Relaxed structures: Fd-3m C(100) on I-42m Cu2CdGeSe4(001)

5 cells of C(100) on 1 of Cu2CdGeSe4(001), with [01-3] along [100]; the film is strained by +2.3% and +2.3% in the plane and −0.5% along its normal. The learned potential PET-MAD placed the film on the substrate, for up to three pairs of terminations. DFT then relaxed up to 6 Å on each side of the interface, with the rest of the substrate held and the rest of the film rigid, and the same atoms of each slab alone.

The interface (C80Cd4Cu8Ge4H10Se16), relaxed in r2SCAN+rVV10:
122
Lattice="5.754 0 0 0 5.754 0 0 0 50.4" pbc="T T F"
Cu 2.879 0.012 6.86
Se 4.601 1.435 6.916
Se 1.166 4.33 6.914
Cd 2.874 2.876 8.368
Ge 5.753 5.752 8.442
Se 1.338 1.329 9.93
Se 4.413 4.424 9.93
Cu 2.877 0 11.179
Cu 0 2.877 11.179
Se 4.204 1.55 12.443
Se 1.55 4.204 12.443
Cd 0 0 13.939
Ge 2.877 2.877 13.939
Se 1.55 1.55 15.434
Se 4.204 4.204 15.434
Cu 2.877 0 16.698
Cu 0 2.877 16.698
Se 4.427 1.327 17.961
Se 1.327 4.427 17.961
Ge 0 0 19.457
Cd 2.877 2.877 19.457
Se 1.327 1.327 20.953
Se 4.427 4.427 20.953
Cu 5.686 2.811 22.217
Cu 2.8 5.671 22.248
Se 4.132 1.52 23.472
Se 1.47 4.139 23.496
Cd 0.39 0.445 24.717
Ge 3.243 3.27 25.048
Se 2.055 1.536 26.355
Se 5.241 4.496 27.538
Cu 0.79 2.594 27.999
C 5.704 3.934 29.287
C 1.274 1.279 29.439
C 4.269 1.068 29.547
C 3.66 2.313 29.539
C 1.934 5.684 29.508
C 1.037 4.613 30.13
C 3.3 0.057 30.179
C 5.674 1.126 30.222
C 2.278 2.182 30.218
C 4.588 3.37 30.159
C 1.685 3.428 31.024
C 3.924 4.572 31.005
C 5.191 2.302 31.147
C 0.409 5.706 31.126
C 2.781 1.123 31.232
C 2.805 4.003 31.935
C 1.618 0.54 32.037
C 3.973 1.7 32.037
C 0.538 2.864 31.993
C 5.064 5.131 31.978
C 4.525 0.543 32.892
C 1.074 1.704 32.899
C 3.382 2.856 32.876
C 5.678 3.999 32.876
C 2.214 5.139 32.877
C 5.676 1.122 33.769
C 2.224 2.273 33.769
C 4.525 3.424 33.769
C 1.073 4.575 33.769
C 3.375 5.725 33.769
C 2.799 1.122 34.654
C 5.101 2.273 34.654
C 1.648 3.424 34.654
C 3.95 4.575 34.654
C 0.498 5.725 34.654
C 1.648 0.547 35.54
C 3.95 1.698 35.54
C 0.498 2.848 35.54
C 2.799 3.999 35.54
C 5.101 5.15 35.54
C 4.525 0.547 36.425
C 1.073 1.698 36.425
C 3.375 2.848 36.425
C 5.676 3.999 36.425
C 2.224 5.15 36.425
C 5.676 1.122 37.31
C 2.224 2.273 37.31
C 4.525 3.424 37.31
C 1.073 4.575 37.31
C 3.375 5.725 37.31
C 2.799 1.122 38.196
C 5.101 2.273 38.196
C 1.648 3.424 38.196
C 3.95 4.575 38.196
C 0.498 5.725 38.196
C 1.649 0.547 39.077
C 3.95 1.698 39.077
C 0.498 2.848 39.077
C 2.799 3.999 39.077
C 5.101 5.15 39.077
C 4.525 0.547 39.96
C 1.073 1.698 39.96
C 3.374 2.849 39.96
C 5.676 3.999 39.96
C 2.224 5.15 39.96
C 5.677 1.12 40.839
C 2.225 2.271 40.839
C 4.526 3.421 40.839
C 1.074 4.572 40.839
C 3.375 5.723 40.839
C 2.802 1.116 41.735
C 5.103 2.267 41.735
C 1.651 3.418 41.735
C 3.953 4.569 41.735
C 0.5 5.72 41.735
C 1.582 0.678 42.565
C 3.884 1.829 42.565
C 0.431 2.979 42.565
C 2.733 4.13 42.565
C 5.034 5.281 42.565
H 4.587 0.427 42.832
H 1.135 1.578 42.832
H 3.436 2.729 42.832
H 5.738 3.88 42.832
H 2.286 5.03 42.832
H 1.772 0.3 43.57
H 4.074 1.451 43.57
H 0.622 2.602 43.57
H 2.923 3.753 43.57
H 5.225 4.904 43.57

The strained slab of Fd-3m C(100) alone (C80H10), relaxed in r2SCAN+rVV10:
90
Lattice="5.754 0 0 0 5.754 0 0 0 28" pbc="T T F"
C 0.026 3.881 6.883
C 4.294 1.101 7.058
C 1.342 1.202 7.062
C 3.686 2.345 7.061
C 1.941 5.712 7.055
C 3.329 0.096 7.719
C 5.699 1.154 7.722
C 2.3 2.208 7.724
C 4.602 3.441 7.664
C 0.997 4.655 7.683
C 3.937 4.616 8.542
C 1.685 3.434 8.551
C 5.215 2.32 8.664
C 0.417 5.736 8.669
C 2.815 1.151 8.761
C 0.549 2.893 9.518
C 2.81 4.036 9.455
C 5.074 5.172 9.515
C 1.635 0.571 9.566
C 3.991 1.736 9.563
C 4.535 0.576 10.423
C 1.089 1.729 10.425
C 3.396 2.888 10.399
C 5.686 4.032 10.404
C 2.226 5.174 10.403
C 3.387 0.002 11.296
C 5.688 1.153 11.296
C 2.236 2.304 11.296
C 4.537 3.455 11.296
C 1.085 4.605 11.296
C 0.51 0.002 12.182
C 2.811 1.153 12.182
C 5.113 2.304 12.182
C 1.661 3.455 12.182
C 3.962 4.605 12.182
C 1.661 0.577 13.067
C 3.962 1.728 13.067
C 0.51 2.879 13.067
C 2.811 4.03 13.067
C 5.113 5.181 13.067
C 4.537 0.577 13.953
C 1.085 1.728 13.953
C 3.387 2.879 13.953
C 5.688 4.03 13.953
C 2.236 5.181 13.953
C 3.387 0.002 14.838
C 5.688 1.153 14.838
C 2.236 2.304 14.838
C 4.537 3.455 14.838
C 1.085 4.605 14.838
C 0.51 0.002 15.724
C 2.811 1.153 15.724
C 5.113 2.304 15.724
C 1.661 3.455 15.724
C 3.962 4.605 15.724
C 1.661 0.577 16.605
C 3.962 1.728 16.605
C 0.51 2.879 16.605
C 2.812 4.03 16.605
C 5.113 5.181 16.605
C 4.537 0.578 17.488
C 1.085 1.728 17.488
C 3.387 2.879 17.488
C 5.688 4.03 17.488
C 2.236 5.181 17.488
C 3.388 0 18.367
C 5.689 1.15 18.367
C 2.237 2.301 18.367
C 4.538 3.452 18.367
C 1.086 4.603 18.367
C 2.814 1.147 19.262
C 5.115 2.298 19.262
C 1.663 3.449 19.262
C 3.965 4.599 19.262
C 0.512 5.75 19.262
C 1.594 0.708 20.093
C 3.896 1.859 20.093
C 0.443 3.01 20.093
C 2.745 4.161 20.093
C 5.046 5.312 20.093
H 4.599 0.458 20.36
H 1.147 1.609 20.36
H 3.449 2.759 20.36
H 5.75 3.91 20.36
H 2.298 5.061 20.36
H 1.785 0.331 21.098
H 4.086 1.482 21.098
H 0.634 2.632 21.098
H 2.935 3.783 21.098
H 5.237 4.934 21.098
